Relaxed structures from a DFT study of gaseous Hf(SiCl3)Cl3; name: trichloro(trichlorosilyl)hafnium

They can include metastable forms and fragments. An ion may have rearranged or come apart. Learned potentials proposed many of the starting structures.

The neutral form of Hf(SiCl3)Cl3 (6 Cl, 1 Hf and 1 Si atoms, singlet), relaxed in ωB97X-D3(BJ):
8
pbc="F F F"
Hf 0.821 -0.356 -1.1
Cl 0.373 1.173 2.477
Si -0.73 0.32 0.977
Cl -2.173 1.665 0.425
Cl -1.675 -1.322 1.755
Cl 1.744 1.655 -1.758
Cl 2.312 -1.856 -0.178
Cl -0.673 -1.278 -2.599

The cation of Hf(SiCl3)Cl3 (6 Cl, 1 Hf and 1 Si atoms, charge +1, doublet), relaxed in ωB97X-D3(BJ):
8
pbc="F F F"
Hf 0.698 -0.521 -0.99
Cl -1.154 1.345 -0.338
Si -1.488 0.555 1.579
Cl -1.407 1.98 2.958
Cl 0.234 -0.657 1.656
Cl 1.201 0.926 -2.686
Cl 2.683 -1.523 -0.461
Cl -0.766 -2.105 -1.719

The anion of Hf(SiCl3)Cl3 (6 Cl, 1 Hf and 1 Si atoms, charge -1, doublet), relaxed in ωB97X-D3(BJ):
8
pbc="F F F"
Hf 0.883 -0.19 -1.137
Cl 0.219 0.951 2.619
Si -0.739 0.123 0.946
Cl -2.306 1.466 0.571
Cl -1.775 -1.495 1.815
Cl 2.079 1.584 -2.216
Cl 2.477 -1.529 0.026
Cl -0.837 -0.911 -2.623

The neutral form of Hf(SiCl3)Cl2 (5 Cl, 1 Hf and 1 Si atoms, doublet), relaxed in ωB97X-D3(BJ):
7
pbc="F F F"
Hf -0.46 0.444 1.493
Cl 2.177 0.422 -1.565
Si 0.326 -0.329 -1.067
Cl -0.979 0.333 -2.513
Cl 0.449 -2.371 -1.285
Cl -1.07 2.664 1.772
Cl -0.443 -1.162 3.164

The cation of Hf(SiCl3)Cl2 (5 Cl, 1 Hf and 1 Si atoms, charge +1, singlet), relaxed in ωB97X-D3(BJ):
7
pbc="F F F"
Hf -1.044 0.563 0.711
Cl 2.519 0.494 -1.48
Si 1.054 -0.537 -0.645
Cl -2.337 0.408 -1.172
Cl 1.178 -2.478 -1.001
Cl -0.119 2.58 1.25
Cl -1.25 -1.03 2.336

The anion of Hf(SiCl3)Cl2 (5 Cl, 1 Hf and 1 Si atoms, charge -1, triplet), relaxed in ωB97X-D3(BJ):
7
pbc="F F F"
Hf -0.467 0.41 1.521
Cl 2.092 0.538 -1.783
Si 0.29 -0.224 -0.971
Cl -0.99 0.132 -2.622
Cl 0.598 -2.309 -1.108
Cl -0.822 2.759 1.793
Cl -0.701 -1.306 3.172
